Relaxed structures from a DFT study of the aqueous equilibrium [SnCl(H2O)3]⁺ + Cl⁻ ⇌ [SnCl2(H2O)2] + H2O

They can include metastable forms and fragments. Learned potentials proposed many of the starting structures.

A dissolved species (1 Cl, 6 H, 3 O and 1 Sn atoms, charge +1, singlet), relaxed in B3LYP-D4 in a continuum of water:
11
pbc="F F F"
Sn -0.957 -0.742 0.254
Cl -2.037 1.506 0.205
O -0.136 0.009 2.482
O 1.12 0.249 -0.246
O -0.987 -0.522 -2.235
H 0.517 -0.594 2.877
H 0.276 0.89 2.516
H 1.547 -0.102 -1.048
H 1.779 0.173 0.466
H -0.68 0.328 -2.594
H -0.443 -1.196 -2.677

A dissolved species (1 Cl, 8 H, 4 O and 1 Sn atoms, charge +1, singlet), relaxed in B3LYP-D4 in a continuum of water:
14
pbc="F F F"
Sn 0.385 -0.022 -0.358
Cl 0.249 -1.356 1.756
O -0.4 -2.391 -1.422
O -2.026 -0.255 -0.517
O 2.252 1.298 1.086
O -0.543 1.841 0.888
H -0.041 -2.532 -2.313
H -0.11 -3.163 -0.91
H -2.464 0.457 -1.016
H -2.163 -1.067 -1.038
H 2.708 0.732 1.731
H 2.959 1.65 0.521
H 0.223 2.322 1.25
H -1.027 2.486 0.343

A dissolved species (1 Cl, 10 H, 5 O and 1 Sn atoms, charge +1, singlet), relaxed in B3LYP-D4 in a continuum of water:
17
pbc="F F F"
Sn -0.18 0.118 -0.122
Cl 1.627 -1.117 1.102
O 1.74 0.59 -1.863
O -0.018 -1.895 -1.812
O -1.699 -1.816 0.81
O 1.144 2.244 0.679
O -0.999 0.756 2.298
H 2.401 1.177 -1.459
H 1.386 1.098 -2.611
H 0.785 -1.763 -2.343
H -0.747 -1.84 -2.453
H -2.62 -1.671 0.539
H -1.454 -2.664 0.405
H 0.999 2.363 1.632
H 0.766 3.041 0.272
H -1.714 1.41 2.238
H -1.417 -0.03 2.686

A dissolved species (1 Cl, 4 H, 2 O and 1 Sn atoms, charge +1, singlet), relaxed in B3LYP-D4 in a continuum of water:
8
pbc="F F F"
Sn -0.451 1.215 -0.914
Cl 1.311 2.251 0.478
O -1.236 0.19 1.02
O 0.963 -0.612 -1.137
H -0.6 -0.318 1.556
H 1.448 -0.916 -0.348
H 0.562 -1.408 -1.53
H -1.996 -0.403 0.875

A dissolved species (1 Cl, 6 H, 3 O and 1 Sn atoms, charge +1, singlet), relaxed in B3LYP-D4 in a continuum of water:
11
pbc="F F F"
Sn 0.156 -0.047 1.005
Cl 2.335 -0.547 -0.108
O 0.641 2.298 0.264
O -0.872 0.188 -1.086
O -0.42 -2.364 0.257
H -1.649 -0.384 -1.216
H -0.983 -2.837 0.894
H 1.543 2.594 0.473
H 0.352 -2.94 0.12
H -1.16 1.093 -1.298
H 0.056 2.945 0.695

A dissolved species (1 Cl, 10 H, 5 O and 1 Sn atoms, charge +1, singlet), relaxed in B3LYP-D4 in a continuum of water:
17
pbc="F F F"
Sn 0.071 0.317 0.213
Cl 0.264 -1.128 -1.829
O -1.058 -1.976 1.221
O -2.56 -0.019 -0.17
O 2.089 -1.102 1.11
O -0.606 2.131 -1.482
O 2.237 1.379 -0.638
H -0.955 -2.055 2.183
H -0.677 -2.793 0.86
H -3.068 0.62 0.356
H -2.586 -0.846 0.345
H 1.748 -1.838 1.643
H 2.592 -1.528 0.396
H -1.469 1.934 -1.883
H -0.73 2.984 -1.035
H 2.666 1.904 0.057
H 2.041 2.016 -1.346

A dissolved species with 12 outer waters (1 Cl, 30 H, 15 O and 1 Sn atoms, charge +1, singlet), relaxed in B3LYP-D4 in a continuum of water:
47
pbc="F F F"
Sn 0.075 -0.555 3.064
Cl 2.474 -1.149 2.456
O 0.765 1.699 2.888
O -0.476 -0.357 0.869
O -0.28 -3.063 2.362
H -1.46 -0.536 0.731
H -1.116 -3.244 1.864
H 1.513 1.994 2.305
H 0.427 -3.341 1.758
H -0.281 0.493 0.365
H 0.011 2.318 2.685
O -1.122 -4.014 -1.439
H -0.734 -4.899 -1.512
H -0.363 -3.415 -1.232
O 0.827 -2.194 -0.758
H 1.561 -2.583 -0.256
H 0.359 -1.611 -0.114
O 1.66 0.094 -2.132
H 1.074 0.728 -1.65
H 1.434 -0.777 -1.731
O -1.162 3.475 2.205
H -0.63 3.844 1.463
H -1.915 3.036 1.779
O -3.03 -0.895 0.58
H -2.986 -1.884 0.626
H -3.361 -0.69 -0.307
O -0.098 1.669 -0.745
H 0.089 2.602 -0.493
H -0.885 1.661 -1.345
O 3.577 0.565 -0.13
H 2.987 0.407 -0.903
H 3.279 -0.08 0.538
O 2.71 2.703 1.27
H 3.469 3.094 1.727
H 3.076 1.973 0.7
O 0.644 4.121 0.23
H 0.862 4.9 -0.303
H 1.498 3.755 0.569
O -0.299 -0.023 -4.138
H -0.509 -0.957 -4.293
H 0.464 -0.035 -3.512
O -2.507 -3.541 0.827
H -3.136 -4.24 1.06
H -2.072 -3.822 -0.023
O -2.114 1.314 -2.552
H -2.755 0.682 -2.191
H -1.547 0.781 -3.163

A dissolved species with 12 outer waters (1 Cl, 32 H, 16 O and 1 Sn atoms, charge +1, singlet), relaxed in B3LYP-D4 in a continuum of water:
50
pbc="F F F"
Sn 0.768 0.449 -0.209
Cl 0.741 -0.592 2.07
O 1.497 -1.991 -0.896
O -1.593 -0.301 -0.551
O 2.782 1.901 0.761
O -0.639 2.198 0.81
H 1.422 -1.985 -1.876
H 0.836 -2.673 -0.598
H -2.084 0.51 -0.837
H -1.649 -0.963 -1.29
H 3.419 1.285 1.212
H 3.234 2.195 -0.067
H -0.076 2.973 1.076
H -1.285 2.482 0.122
O 0.9 -1.906 -3.621
H 1.075 -1.071 -4.084
H 1.228 -2.6 -4.216
O -4.569 2.358 1.012
H -4.821 3.259 1.264
H -3.914 2.067 1.699
O -1.701 -3.63 2.059
H -2.2 -2.78 1.974
H -2.38 -4.311 2.178
O -2.927 -1.2 1.655
H -2.47 -0.913 0.824
H -3.858 -1.312 1.407
O -0.43 -3.817 -0.385
H -1.019 -3.4 -1.046
H -0.905 -3.757 0.479
O -2.72 2.155 -0.96
H -3.483 2.297 -0.341
H -2.952 2.588 -1.795
O 4.458 0.09 1.883
H 5.392 0.316 1.763
H 4.307 -0.706 1.313
O -2.607 1.401 2.669
H -2.73 0.452 2.441
H -1.846 1.679 2.114
O 3.946 -2.106 0.332
H 3.083 -2.08 -0.151
H 4.615 -2.261 -0.351
O 1.215 3.917 1.707
H 1.418 4.724 1.21
H 1.903 3.261 1.433
O -1.572 -2.235 -2.426
H -0.76 -2.126 -2.975
H -2.307 -2.354 -3.047
O 3.94 2.659 -1.615
H 3.873 3.611 -1.79
H 3.445 2.243 -2.339

A dissolved species (2 Cl, 4 H, 2 O and 1 Sn atoms, singlet), relaxed in B3LYP-D4 in a continuum of water:
9
pbc="F F F"
Sn 0.048 -0.024 0.463
Cl -0.087 1.938 -1.127
Cl -0.159 -1.824 -1.304
O -2.531 0.053 0.307
O 2.54 -0.053 -0.211
H 2.964 -0.883 0.066
H -2.924 -0.693 0.79
H -2.877 0.845 0.752
H 3.027 0.641 0.264

A dissolved species (2 Cl, 6 H, 3 O and 1 Sn atoms, singlet), relaxed in B3LYP-D4 in a continuum of water:
12
pbc="F F F"
Sn -0.769 -0.737 -0.52
Cl 0.874 0.266 -2.431
Cl -1.171 -1.204 2.153
O -2.123 1.426 -0.419
O 1.27 -2.103 -0.03
O 0.535 0.882 0.626
H 1.4 1.029 0.204
H 2.075 -1.725 -0.424
H -2.702 1.526 -1.193
H 0.711 0.588 1.538
H 1.451 -2.159 0.923
H -1.55 2.21 -0.427

A dissolved species (2 Cl, 4 H, 2 O and 1 Sn atoms, singlet), relaxed in B3LYP-D4 in a continuum of water:
9
pbc="F F F"
Sn 0.554 0.13 0.154
Cl -1.351 -1.084 -0.992
Cl -0.927 1.817 1.318
O 0.362 1.646 -1.925
O -0.06 -1.482 2.076
H -0.131 1.205 -2.638
H 1.239 1.826 -2.305
H 0.734 -1.738 2.575
H -0.42 -2.319 1.737

A dissolved species (2 Cl, 4 H, 2 O and 1 Sn atoms, singlet), relaxed in B3LYP-D4 in a continuum of water:
9
pbc="F F F"
Sn 0.169 0.402 0.602
Cl -1.187 -1.63 -0.08
Cl 1.028 0.882 -1.727
O 2.2 -1.177 0.676
O -1.84 1.806 -0.179
H 2.127 -1.807 1.412
H -2.21 1.528 -1.034
H -2.579 1.729 0.448
H 2.292 -1.732 -0.117

A dissolved species with 12 outer waters (2 Cl, 28 H, 14 O and 1 Sn atoms, singlet), relaxed in B3LYP-D4 in a continuum of water:
45
pbc="F F F"
Sn -0.724 -1.513 1.028
Cl -0.939 -4.06 0.703
Cl -3.219 -1.177 1.535
O -1.426 -1.085 -1.479
O -0.492 -2.023 3.493
H -1.522 -1.957 -1.936
H -0.57 -0.69 -1.788
H -0.083 -1.169 3.822
H 0.177 -2.709 3.649
O -3.519 0.556 -2.154
H -2.756 -0.033 -1.928
H -3.543 0.58 -3.122
O 0.466 1.929 0.216
H -0.456 1.82 0.545
H 0.548 1.345 -0.572
O -1.319 2.308 3.822
H -1.633 2.262 2.887
H -0.93 3.191 3.914
O -1.773 -3.646 -2.395
H -1.51 -4.003 -1.523
H -1.101 -3.98 -3.01
O 4.614 -0.337 -1.938
H 4.013 -0.702 -1.246
H 5.167 -1.083 -2.215
O -3.388 2.974 -0.905
H -2.789 3.557 -1.395
H -3.419 2.134 -1.43
O 2.728 -1.147 -0.085
H 2.592 -0.557 0.699
H 2.578 -2.052 0.228
O 2.18 0.688 1.871
H 2.925 1.283 2.043
H 1.552 1.205 1.291
O 2.83 0.678 -3.77
H 2.792 0.113 -4.557
H 3.539 0.285 -3.203
O -2.126 1.863 1.235
H -2.58 1 1.305
H -2.605 2.347 0.514
O 0.957 0.089 -1.832
H 1.515 0.332 -2.608
H 1.556 -0.436 -1.251
O 0.591 0.325 4.134
H -0.09 1.035 4.041
H 1.197 0.461 3.368

A dissolved species with 12 outer waters (2 Cl, 26 H, 13 O and 1 Sn atoms, singlet), relaxed in B3LYP-D4 in a continuum of water:
42
pbc="F F F"
Sn 0.009 -2.763 2.271
Cl -0.016 -0.244 2.903
Cl 2.45 -2.753 1.58
O -0.49 -2.369 0.136
H -1.432 -2.042 -0.046
H 0.096 -1.782 -0.435
O 5.065 -1.133 -2.007
H 4.903 -0.847 -1.07
H 5.557 -0.403 -2.413
O -4.866 -0.749 3.708
H -5.32 -1.553 3.409
H -5.582 -0.117 3.882
O 0.765 -0.695 -1.461
H -0.024 -0.383 -1.964
H 1.439 -1.008 -2.119
O -2.841 -1.356 -0.423
H -3 -0.785 0.368
H -2.54 -0.74 -1.131
O 2.651 -1.601 -3.179
H 2.635 -1.139 -4.031
H 3.544 -1.403 -2.792
O -3.25 2.769 0.974
H -3.26 1.843 1.325
H -4.117 2.89 0.559
O -1.234 2.583 -0.92
H -0.454 2.245 -0.423
H -1.951 2.678 -0.248
O -3.073 0.18 1.851
H -3.718 -0.151 2.523
H -2.19 0.075 2.256
O 4.589 -0.425 0.578
H 3.865 -0.989 0.904
H 4.238 0.499 0.624
O 3.577 2.126 0.698
H 3.862 2.673 -0.05
H 2.624 1.919 0.518
O -1.661 0.315 -2.306
H -1.995 0.49 -3.199
H -1.568 1.205 -1.864
O 0.992 1.371 0.278
H 1.013 0.624 -0.374
H 0.708 0.946 1.11

A dissolved species with 12 outer waters (2 Cl, 30 H, 15 O and 1 Sn atoms, singlet), relaxed in B3LYP-D4 in a continuum of water:
48
pbc="F F F"
Sn -1.352 0.135 -0.359
Cl -2.681 -1.377 -1.969
Cl -3.27 1.812 -0.009
O -0.591 1.515 -2.573
O -2.413 -1.27 1.353
H -1.003 1.162 -3.398
H -0.934 2.431 -2.435
H -2.083 -0.948 2.241
H -2.008 -2.176 1.24
O 0.929 0.658 2.704
H 1.31 0.274 1.88
H 0.636 1.569 2.46
O 2.037 -0.393 0.382
H 2.041 0.312 -0.308
H 2.972 -0.7 0.475
O -0.028 3.169 2.093
H 0.238 3.819 2.761
H 0.367 3.493 1.248
O -1.193 -3.623 0.905
H -0.394 -3.314 0.409
H -0.848 -4.048 1.704
O 0.946 -2.691 -0.535
H 1.282 -1.806 -0.226
H 0.667 -2.554 -1.453
O 3.409 -3.931 -0.247
H 2.506 -3.578 -0.432
H 3.738 -4.249 -1.102
O -1.39 -0.34 3.639
H -0.501 -0.026 3.318
H -1.2 -1.03 4.292
O -1.429 3.972 -1.689
H -0.594 4.069 -1.174
H -2.055 3.552 -1.069
O 4.53 -1.544 0.553
H 4.218 -2.445 0.287
H 4.864 -1.647 1.457
O 1.896 1.626 -1.518
H 2.62 1.691 -2.159
H 1.068 1.514 -2.05
O -1.914 0.264 -4.627
H -2.227 -0.4 -3.98
H -1.359 -0.234 -5.247
O -5.18 -1.489 1.21
H -5.494 -1.569 2.122
H -4.202 -1.406 1.29
O 0.995 3.931 -0.334
H 1.629 4.663 -0.371
H 1.442 3.156 -0.756
